Relaxed crystal structures

Ta2ReS6 (Cm), relaxed in rev-vdW-DF2:
{"group": "Cm", "cell": {"a": 5.621, "b": 9.737, "c": 6.353, "beta": 106.96}, "sites": [["Ta", "4b", 0, 0.1667, 0], ["Re", "2a", 0.5, 0, 0], ["S", "2a", 0.7412, 0, 0.743], ["S", "2a", 0.9104, 0, 0.2576], ["S", "4b", 0.2522, 0.163, 0.7428], ["S", "4b", 0.4222, 0.1628, 0.2574]]}

TaS2 (R3m), relaxed in rev-vdW-DF2:
{"group": "R3m", "cell": {"a": 3.318, "c": 18.255}, "sites": [["Ta", "3a", 0, 0, 0], ["S", "3a", 0, 0, 0.2476], ["S", "3a", 0, 0, 0.4194]]}

InTaS2 (P-6m2), relaxed in rev-vdW-DF2:
{"group": "P-6m2", "cell": {"a": 3.302, "c": 8.876}, "sites": [["In", "1a", 0, 0, 0], ["Ta", "1d", "1/3", "2/3", 0.5], ["S", "2g", 0, 0, 0.323]]}

TaS (P-6m2), relaxed in rev-vdW-DF2:
{"group": "P-6m2", "cell": {"a": 3.26, "c": 3.334}, "sites": [["Ta", "1a", 0, 0, 0], ["S", "1d", "1/3", "2/3", 0.5]]}

TaSeS (R3m), relaxed in rev-vdW-DF2:
{"group": "R3m", "cell": {"a": 3.383, "c": 18.698}, "sites": [["Ta", "3a", 0, 0, 0], ["S", "3a", 0, 0, 0.2524], ["Se", "3a", 0, 0, 0.4259]]}

PbTaS2 (P-6m2), relaxed in rev-vdW-DF2:
{"group": "P-6m2", "cell": {"a": 3.353, "c": 8.955}, "sites": [["Pb", "1a", 0, 0, 0], ["Ta", "1d", "1/3", "2/3", 0.5], ["S", "2g", 0, 0, 0.3272]]}

TaSeS (R3m), relaxed in PBE:
{"group": "R3m", "cell": {"a": 3.406, "c": 21.05}, "sites": [["Ta", "3a", 0, 0, 0], ["S", "3a", 0, 0, 0.2617], ["Se", "3a", 0, 0, 0.4153]]}

TaTeS (R3m), relaxed in rev-vdW-DF2:
{"group": "R3m", "cell": {"a": 3.497, "c": 19.414}, "sites": [["Ta", "3a", 0, 0, 0], ["S", "3a", 0, 0, 0.2598], ["Te", "3a", 0, 0, 0.434]]}

Ta2ReSe6 (Cm), relaxed in PBE:
{"group": "Cm", "cell": {"a": 17.602, "b": 3.4, "c": 7.54, "beta": 105.8}, "sites": [["Re", "2a", 0, 0, 0], ["Ta", "2a", 0.335, 0, -0.0001], ["Ta", "2a", 0.6621, 0, 0.0001], ["Se", "2a", 0.134, 0, 0.2335], ["Se", "2a", 0.0796, 0, 0.7668], ["Se", "2a", 0.473, 0, 0.2273], ["Se", "2a", 0.4199, 0, 0.7726], ["Se", "2a", 0.8036, 0, 0.2325], ["Se", "2a", 0.7494, 0, 0.7678]]}

TaWS4 (Pm), relaxed in rev-vdW-DF2:
{"group": "Pm", "cell": {"a": 5.644, "b": 3.251, "c": 6.338, "beta": 107.42}, "sites": [["Ta", "1a", 0, 0, 0], ["W", "1b", 0.5065, 0.5, 0.0004], ["S", "1a", 0.4271, 0, 0.2562], ["S", "1a", 0.2555, 0, 0.7448], ["S", "1b", 0.9209, 0.5, 0.261], ["S", "1b", 0.7458, 0.5, 0.7402]]}

TaW2S6 (Cm), relaxed in optB88-vdW:
{"group": "Cm", "cell": {"a": 16.934, "b": 3.254, "c": 6.405, "beta": 107.14}, "sites": [["Ta", "2a", 0, 0, 0], ["W", "2a", 0.3339, 0, 0.0002], ["W", "2a", 0.67, 0, 0.0002], ["S", "2a", 0.1429, 0, 0.2536], ["S", "2a", 0.0865, 0, 0.7471], ["S", "2a", 0.4724, 0, 0.258], ["S", "2a", 0.415, 0, 0.743], ["S", "2a", 0.8079, 0, 0.2538], ["S", "2a", 0.7514, 0, 0.7467]]}

Ta2ReSe6 (Cm), relaxed in optB88-vdW:
{"group": "Cm", "cell": {"a": 17.667, "b": 3.419, "c": 6.794, "beta": 107.09}, "sites": [["Re", "2a", 0, 0, 0], ["Ta", "2a", 0.3326, 0, 0.0002], ["Ta", "2a", 0.6625, 0, 0.0003], ["Se", "2a", 0.1364, 0, 0.2603], ["Se", "2a", 0.0779, 0, 0.7407], ["Se", "2a", 0.474, 0, 0.252], ["Se", "2a", 0.4169, 0, 0.7478], ["Se", "2a", 0.8058, 0, 0.2619], ["Se", "2a", 0.7467, 0, 0.7401]]}

TaWS4 (Pmm2), relaxed in rev-vdW-DF2:
{"group": "Pmm2", "cell": {"a": 3.252, "b": 6.613, "c": 5.646}, "sites": [["Ta", "1a", 0, 0, 0], ["W", "1c", 0.5, 0, 0.5064], ["S", "2g", 0, 0.2337, 0.3413], ["S", "2h", 0.5, 0.2379, 0.8333]]}
